Relaxed point defects in AlGaAs2 (R3m)

Each is one defect in a periodic cell, named by the atoms that it adds and removes. Nearby atoms may have rearranged, and its site needn't be the most stable one. Unless it was free, the lattice is the bulk crystal's, which may come from another functional.

Ge in place of one Al atom (Al13As28Ga14Ge, charge -1), relaxed in r2SCAN:
56
Lattice="-10.0284 3.4739 0 -2.0057 10.4218 0 -2.0057 -1.158 -13.0982" pbc="T T T"
Al -6.002 5.774 -13.092
Al -7.99 9.253 -13.091
As -10.035 5.775 -10.654
As -12.035 9.266 -10.653
As -8.024 2.302 -10.647
As -4.014 2.301 -10.64
As -6.026 5.764 -10.636
As -8.021 9.262 -10.633
As -4.002 9.264 -10.643
Ga -10.016 3.469 -9.806
Ga -6.017 3.459 -9.804
Ga -8.027 6.935 -9.83
Ga -4.011 6.945 -9.829
Ga -12.029 6.954 -9.837
Ga -10.018 10.418 -9.816
Ga -5.998 10.414 -9.799
As -10.034 3.47 -7.36
As -6.024 3.465 -7.358
As -2.012 3.5 -7.395
As -8.05 6.933 -7.385
As -4.025 6.951 -7.375
As -10.032 10.43 -7.369
As -6.003 10.413 -7.341
Ga -1.978 1.206 -6.556
Ga -4.009 4.636 -6.554
Ga -8.018 4.625 -6.535
Ga -10.025 8.119 -6.543
Ga -6.043 8.074 -6.549
Ga -12.034 11.575 -6.531
Ga -8.004 11.575 -6.532
As -1.935 1.377 -4.143
As -8.072 4.553 -4.084
As -4.059 4.659 -4.1
As -6.191 7.951 -4.134
As -10.04 8.186 -4.089
As -12.029 11.537 -4.084
As -7.987 11.591 -4.078
Al -3.978 2.367 -3.305
Al -6.087 5.722 -3.292
Al -2.049 5.793 -3.276
Al -9.974 5.877 -3.302
Al -8.032 9.279 -3.293
Ge -4.115 9.331 -3.319
Al -10.053 12.676 -3.281
As -3.992 2.302 -0.833
As -10.01 5.788 -0.832
As -6.008 5.766 -0.824
As -1.998 5.773 -0.812
As -7.999 9.258 -0.822
As -10.018 12.72 -0.82
As -3.975 9.236 -0.728
Al -10.007 3.467 -0.003
Al -5.999 3.451 -0.006
Al -1.986 3.459 -0.002
Al -8.005 6.939 -0.009
Al -10.008 10.411 -0.008
